Relaxed crystal structures

CsTaO3 (R-3), relaxed in HSE06:
{"group": "R-3", "cell": {"a": 5.492, "c": 21.69}, "sites": [["Ta", "6c", 0, 0, 0.1644], ["Cs", "6c", 0, 0, 0.3772], ["O", "18f", 0.1068, 0.3316, 0.7796]]}

CsNbO3 (R-3), relaxed in HSE06:
{"group": "R-3", "cell": {"a": 5.504, "c": 21.002}, "sites": [["Nb", "6c", 0, 0, 0.1592], ["Cs", "6c", 0, 0, 0.3755], ["O", "18f", 0.1189, 0.3303, 0.7773]]}

LaYO3 (R-3), relaxed in HSE06:
{"group": "R-3", "cell": {"a": 5.966, "c": 15.536}, "sites": [["Y", "6c", 0, 0, 0.1465], ["La", "6c", 0, 0, 0.3658], ["O", "18f", 1.0187, 0.2994, 0.753]]}

CsPaO3 (R-3), relaxed in HSE06:
{"group": "R-3", "cell": {"a": 6.11, "c": 20.38}, "sites": [["Pa", "6c", 0, 0, 0.164], ["Cs", "6c", 0, 0, 0.3684], ["O", "18f", 0.0718, 0.3272, 0.7768]]}

CsSbO3 (R-3), relaxed in HSE06:
{"group": "R-3", "cell": {"a": 5.396, "c": 26.295}, "sites": [["Sb", "6c", 0, 0, 0.1666], ["Cs", "6c", 0, 0, 0.3911], ["O", "18f", 0.0662, 0.3332, 0.7904]]}

BaTeO3 (R-3), relaxed in HSE06:
{"group": "R-3", "cell": {"a": 6.63, "c": 16.668}, "sites": [["Ba", "6c", 0, 0, 0.1201], ["Te", "6c", 0, 0, 0.3231], ["O", "18f", 0.0359, 0.2559, 0.7363]]}

CsTaO3 (C2/m), relaxed in HSE06:
{"group": "C2/m", "cell": {"a": 9.619, "b": 8.585, "c": 8.687, "beta": 95.07}, "sites": [["Cs", "4g", 0, 0.2264, 0], ["Cs", "4i", 0.3263, 0, 0.2509], ["Ta", "4h", 0, 0.1902, 0.5], ["Ta", "4i", 0.2596, 0, 0.6816], ["O", "4i", 0.1224, 0, 0.4537], ["O", "4i", 0.3306, 0, 0.882], ["O", "8j", 0.1149, 0.3392, 0.4057], ["O", "8j", 0.1178, 0.1645, 0.6985]]}

CsTaO3 (P21/c), relaxed in HSE06:
{"group": "P2_1/c", "cell": {"a": 5.119, "b": 16.046, "c": 9.407, "beta": 93.44}, "sites": [["Cs", "4e", 0.0982, 0.2424, 0.2089], ["Cs", "4e", 0.3827, 0.6061, 0.012], ["Ta", "4e", 0.0265, 0.5017, 0.3184], ["Ta", "4e", 0.4613, 0.6037, 0.5528], ["O", "4e", 0.1068, 0.0436, 0.3466], ["O", "4e", 0.1706, 0.607, 0.6711], ["O", "4e", 0.2445, 0.5991, 0.3739], ["O", "4e", 0.2507, 0.035, 0.0402], ["O", "4e", 0.3229, 0.0644, 0.7723], ["O", "4e", 0.4403, 0.2107, 0.9569]]}
